Relaxed structures: In0.8125Ga0.1875As0.5P0.5/In0.6875Al0.3125As on In0.625Al0.375As(001)

Each layer is strained to the substrate's lattice, and an alloy is one quasirandom cell.

Bulk In0.8125Ga0.1875As0.5P0.5, strained in its (001) plane (8 As, 3 Ga, 13 In and 8 P atoms), relaxed in r2SCAN+rVV10:
32
Lattice="8.3835 0 0 0 8.3835 0 0 0 11.7381" pbc="T T T"
In 8.361 0.012 0.706
In 4.255 4.216 0.704
Ga 8.306 4.177 0.657
In 4.208 8.36 0.753
As 1.977 4.189 2.055
P 6.403 4.205 2.09
P 2.066 8.37 2.171
P 6.312 8.366 2.202
In 2.053 2.08 3.611
In 6.335 2.128 3.571
In 6.37 6.25 3.624
In 2.008 6.288 3.665
As 4.208 2.089 5.078
As 4.214 6.301 5.11
As 8.37 2.179 5.207
P 8.353 6.2 5.228
In 4.214 4.178 6.622
Ga 8.359 4.227 6.586
In 8.326 8.35 6.639
In 4.272 0.024 6.685
As 1.986 4.211 8.002
As 6.396 4.115 8.094
As 2.082 8.367 8.125
P 6.329 0.094 8.216
Ga 6.379 2.09 9.546
In 2.011 2.138 9.586
In 2.057 6.246 9.638
In 6.321 6.304 9.585
As 4.302 2.094 10.912
P 8.269 2.181 11.028
P 4.204 6.294 11.003
P 8.361 6.196 11.111

A superlattice of the two layers (6 Al, 36 As, 4 Ga, 38 In and 12 P atoms), relaxed in r2SCAN:
96
Lattice="8.3835 0 0 0 8.3835 0 0 0 35.5365" pbc="T T T"
In 4.228 4.198 0.716
Ga 8.353 4.192 0.668
In 0.008 8.38 0.743
In 4.181 8.366 0.827
As 1.985 4.207 2.105
P 6.411 4.201 2.062
P 2.059 8.357 2.245
P 6.323 8.367 2.212
In 2.049 2.086 3.64
In 6.346 2.134 3.569
In 6.37 6.241 3.617
In 2.017 6.285 3.724
As 4.219 2.093 5.078
As 4.234 6.301 5.129
As 8.364 2.182 5.217
P 8.34 6.197 5.237
In 4.222 4.175 6.625
Ga 8.355 4.229 6.585
In 8.322 8.35 6.638
In 4.278 0.031 6.689
As 1.984 4.21 7.984
As 6.403 4.112 8.086
As 2.079 8.367 8.121
P 6.333 0.095 8.216
Ga 6.387 2.094 9.531
In 2.005 2.145 9.569
In 2.051 6.237 9.622
In 6.329 6.296 9.568
As 4.306 2.113 10.868
P 8.266 2.193 11.017
P 4.207 6.276 10.962
P 8.359 6.185 11.104
In 8.356 0.016 12.408
In 4.264 4.215 12.42
Ga 8.297 4.174 12.405
In 4.211 8.364 12.399
P 2.092 0 13.811
As 1.995 4.18 13.773
P 6.386 4.203 13.846
P 6.286 8.369 13.867
In 2.097 2.049 15.295
In 6.292 2.088 15.286
In 2.046 6.323 15.307
In 6.339 6.293 15.332
As 0.002 2.076 16.826
P 0.008 6.311 16.825
As 4.186 6.381 16.844
As 4.195 1.996 16.858
In 0.011 4.234 18.281
In 4.18 4.192 18.289
Al 4.191 8.378 18.295
In 8.382 8.345 18.354
As 6.161 0.002 19.769
As 2.094 4.196 19.837
As 6.289 4.186 19.805
As 2.22 8.378 19.779
In 6.242 6.286 21.326
In 2.13 2.09 21.367
In 6.251 2.095 21.358
In 2.144 6.293 21.372
As 8.363 6.298 22.831
As 8.378 2.088 22.873
As 4.194 2.201 22.984
As 4.217 6.184 22.962
Al 4.21 4.208 24.412
In 8.354 4.213 24.41
In 4.214 8.372 24.398
In 8.351 8.366 24.403
As 2.203 4.295 25.83
As 6.168 4.192 25.927
As 2.093 8.284 25.895
As 6.28 0.002 25.993
In 2.135 2.106 27.288
Al 6.245 2.1 27.295
Al 2.131 6.283 27.285
Al 6.248 6.286 27.29
As 8.383 6.262 28.549
As 8.281 2.121 28.64
As 4.189 6.389 28.689
As 4.292 1.995 28.782
In 8.368 8.36 30.127
In 4.21 4.215 30.18
In 8.357 4.216 30.178
Al 4.205 8.362 30.198
As 2.168 8.382 31.603
As 6.212 8.362 31.629
As 2.092 4.188 31.689
As 6.284 4.206 31.741
In 2.096 2.078 33.217
In 6.284 2.064 33.223
In 2.09 6.299 33.208
In 6.291 6.314 33.251
As 4.188 2.057 34.773
As 8.383 2.161 34.793
As 0.008 6.217 34.797
As 4.18 6.318 34.758
